Relaxed crystal structures

Zn4Se3Cl2 (I-4m2), relaxed in r2SCAN+rVV10:
{"group": "I-4m2", "cell": {"a": 3.926, "c": 26.753}, "sites": [["Se", "2a", 0, 0, 0], ["Zn", "4f", 0, 0.5, 0.0537], ["Se", "4e", 0, 0, 0.3928], ["Zn", "4f", 0, 0.5, 0.8399], ["Cl", "4e", 0, 0, 0.2064]]}

Zn11Se10Cl2 (P-4m2), relaxed in r2SCAN+rVV10:
{"group": "P-4m2", "cell": {"a": 3.967, "c": 33.037}, "sites": [["Zn", "1a", 0, 0, 0], ["Se", "2g", 0, 0.5, 0.043], ["Zn", "2f", 0.5, 0.5, 0.0859], ["Se", "2g", 0, 0.5, 0.8711], ["Zn", "2e", 0, 0, 0.1718], ["Se", "2g", 0, 0.5, 0.2148], ["Zn", "2f", 0.5, 0.5, 0.2577], ["Se", "2g", 0, 0.5, 0.6993], ["Zn", "2e", 0, 0, 0.3436], ["Se", "2g", 0, 0.5, 0.3864], ["Zn", "2f", 0.5, 0.5, 0.4286], ["Cl", "2g", 0, 0.5, 0.5345]]}

ZnSeCl (P-3m1), relaxed in r2SCAN+rVV10:
{"group": "P-3m1", "cell": {"a": 4.047, "c": 11.159}, "sites": [["Se", "2c", 0, 0, 0.1082], ["Zn", "2d", "1/3", "2/3", 0.188], ["Cl", "2d", "1/3", "2/3", 0.3762]]}

ZnSeCl (P-1), relaxed in r2SCAN+rVV10:
{"group": "P-1", "cell": {"a": 3.785, "b": 3.922, "c": 10.209, "alpha": 99.22, "beta": 98.64, "gamma": 103.69}, "sites": [["Se", "2i", -0.1218, -0.041, 0.0989], ["Zn", "2i", 0.1303, 0.5687, 0.2289], ["Cl", "2i", 0.6905, 0.669, 0.367]]}

Zn4Se3Cl2 (Pmn21), relaxed in r2SCAN+rVV10:
{"group": "Pmn2_1", "cell": {"a": 3.945, "b": 19.149, "c": 5.542}, "sites": [["Zn", "2a", 0, 0.0528, 0.002], ["Se", "2a", 0, 0.9474, 0.7566], ["Zn", "2a", 0, 0.8416, 0], ["Se", "2a", 0, 0.1583, 0.7563], ["Zn", "2a", 0, 0.2615, 0.0116], ["Se", "2a", 0, 0.7351, 0.7624], ["Zn", "2a", 0, 0.625, 0.9994], ["Cl", "2a", 0, 0.3604, 0.7519], ["Cl", "2a", 0, 0.5422, 0.7453]]}

Zn4Se3Cl2 (P21), relaxed in r2SCAN+rVV10:
{"group": "P2_1", "cell": {"a": 3.848, "b": 5.813, "c": 18.389, "beta": 91.48}, "sites": [["Zn", "2a", 0.2569, 0.0029, 0.0534], ["Se", "2a", 0.2431, 0.758, 0.9456], ["Zn", "2a", 0.233, 0.0024, 0.8373], ["Se", "2a", 0.2673, 0.7559, 0.1609], ["Zn", "2a", 0.3021, 0.002, 0.2667], ["Se", "2a", 0.2022, 0.7585, 0.7302], ["Zn", "2a", 0.3253, 0.9298, 0.6118], ["Cl", "2a", 0.5405, 0.2982, 0.6292], ["Cl", "2a", 0.8223, 0.8214, 0.549]]}

Zn4Se3F2 (I41/amd), relaxed in r2SCAN+rVV10:
{"group": "I4_1/amd", "origin": 1, "cell": {"a": 4.05, "c": 42.491}, "sites": [["Se", "4a", 0, 0, 0], ["Zn", "8e", 0, 0, 0.2825], ["Se", "8e", 0, 0, 0.5648], ["Zn", "8e", 0, 0, 0.8453], ["F", "8e", 0, 0, 0.1075]]}

Zn4Se3Br2 (I-4m2), relaxed in r2SCAN+rVV10:
{"group": "I-4m2", "cell": {"a": 3.954, "c": 28.169}, "sites": [["Se", "2a", 0, 0, 0], ["Zn", "4f", 0, 0.5, 0.0506], ["Se", "4e", 0, 0, 0.3989], ["Zn", "4f", 0, 0.5, 0.8489], ["Br", "4e", 0, 0, 0.2019]]}

Zn9Se8Cl2 (P-4m2), relaxed in r2SCAN+rVV10:
{"group": "P-4m2", "cell": {"a": 3.962, "c": 27.409}, "sites": [["Zn", "1a", 0, 0, 0], ["Se", "2g", 0, 0.5, 0.0518], ["Zn", "2f", 0.5, 0.5, 0.1037], ["Se", "2g", 0, 0.5, 0.8445], ["Zn", "2e", 0, 0, 0.2074], ["Se", "2g", 0, 0.5, 0.2592], ["Zn", "2f", 0.5, 0.5, 0.3111], ["Se", "2g", 0, 0.5, 0.6372], ["Zn", "2e", 0, 0, 0.4137], ["Cl", "2g", 0, 0.5, 0.4583]]}

Zn9Se8Cl2 (P42/nmc), relaxed in r2SCAN+rVV10:
{"group": "P4_2/nmc", "origin": 1, "cell": {"a": 3.968, "c": 54.431}, "sites": [["Zn", "2a", 0, 0, 0], ["Se", "4d", 0, 0.5, 0.0261], ["Zn", "4c", 0, 0, 0.4479], ["Se", "4d", 0, 0.5, 0.9218], ["Zn", "4c", 0, 0, 0.1043], ["Se", "4d", 0, 0.5, 0.1303], ["Zn", "4c", 0, 0, 0.3436], ["Se", "4d", 0, 0.5, 0.8176], ["Zn", "4c", 0, 0, 0.208], ["Cl", "4d", 0, 0.5, 0.2302]]}

Zn9Se8Cl2 (Pm), relaxed in r2SCAN+rVV10:
{"group": "Pm", "cell": {"a": 11.82, "b": 3.966, "c": 9.731, "beta": 106.35}, "sites": [["Zn", "1a", 0.4, 0, 0.8], ["Zn", "1a", 0.7901, 0, 0.6178], ["Zn", "1a", 0.1943, 0, 0.4091], ["Zn", "1a", 0.5976, 0, 0.2016], ["Zn", "1b", 0.2904, 0.5, 0.0908], ["Zn", "1b", 0.7094, 0.5, 0.8872], ["Zn", "1b", 0.0936, 0.5, 0.7086], ["Zn", "1b", 0.4884, 0.5, 0.4962], ["Zn", "1b", 0.8834, 0.5, 0.3108], ["Cl", "1b", 0.1, 0.5, 0.9472], ["Se", "1b", 0.4979, 0.5, 0.7488], ["Se", "1b", 0.8923, 0.5, 0.5573], ["Se", "1b", 0.282, 0.5, 0.3408], ["Se", "1b", 0.6947, 0.5, 0.1421], ["Cl", "1a", -0.0104, 0, 0.2639], ["Se", "1a", 0.3937, 0, 0.0487], ["Se", "1a", 0.8171, 0, 0.8677], ["Se", "1a", 0.1932, 0, 0.6558], ["Se", "1a", 0.591, 0, 0.4487]]}
